Relaxed structures from a DFT study of the reaction MoOCl* → MoCl* + O* on Mo(110) precovered with 10.7 O per nm²

They can include metastable forms and reference structures, such as a clean host or a free molecule. Learned potentials proposed many of the starting structures, and made any amorphous part.

A slab (Mo64O12), relaxed in rev-vdW-DF2 with the first 32 atoms held:
76
Lattice="10.9074 0 0 -3.6358 10.2836 0 0 0 22.5" pbc="T T F"
Mo 0 0 6
Mo 2.727 0 6
Mo 5.454 0 6
Mo 8.181 0 6
Mo -0.909 2.571 6
Mo 1.818 2.571 6
Mo 4.545 2.571 6
Mo 7.272 2.571 6
Mo -1.818 5.142 6
Mo 0.909 5.142 6
Mo 3.636 5.142 6
Mo 6.363 5.142 6
Mo -2.727 7.713 6
Mo 0 7.713 6
Mo 2.727 7.713 6
Mo 5.454 7.713 6
Mo 0.909 1.285 8.226
Mo 3.636 1.285 8.226
Mo 6.363 1.285 8.226
Mo 9.089 1.285 8.226
Mo 0 3.856 8.226
Mo 2.727 3.856 8.226
Mo 5.454 3.856 8.226
Mo 8.181 3.856 8.226
Mo -0.909 6.427 8.226
Mo 1.818 6.427 8.226
Mo 4.545 6.427 8.226
Mo 7.272 6.427 8.226
Mo -1.818 8.998 8.226
Mo 0.909 8.998 8.226
Mo 3.636 8.998 8.226
Mo 6.363 8.998 8.226
Mo 5.498 0.021 10.438
Mo 5.465 7.699 10.413
Mo -0.9 2.544 10.478
Mo 1.812 2.562 10.484
Mo 4.558 2.572 10.479
Mo 7.293 2.563 10.471
Mo -1.8 5.116 10.463
Mo 3.633 5.145 10.454
Mo 6.374 5.132 10.461
Mo 0.914 5.156 10.536
Mo -2.699 7.667 10.462
Mo 0.06 7.684 10.456
Mo 2.757 7.69 10.451
Mo -3.598 10.244 10.473
Mo -0.874 10.253 10.491
Mo 4.583 10.253 10.483
Mo 4.481 6.381 12.603
Mo 7.164 6.395 12.591
Mo -1.574 8.895 12.616
Mo 6.571 8.949 12.642
Mo 1.292 9.12 12.629
Mo 1.037 1.201 12.738
Mo 9.226 1.236 12.737
Mo 3.728 1.26 12.747
Mo 6.52 1.264 12.725
Mo -0.014 3.723 12.749
Mo 2.707 3.773 12.681
Mo 5.441 3.759 12.671
Mo 8.134 3.787 12.741
Mo -1.078 6.249 12.733
Mo 3.841 8.955 12.68
Mo 1.572 6.561 12.933
O 0.034 7.813 13.632
O 3.048 5.547 13.756
O 2.377 0.195 13.862
O 7.823 0.21 13.887
O 10.552 0.19 13.888
O 5.103 0.37 13.924
O 1.332 2.833 13.927
O 9.466 2.843 13.941
O 4.062 2.933 13.896
O 6.728 2.91 13.939
O 0.254 5.34 13.941
O 8.361 5.491 13.909
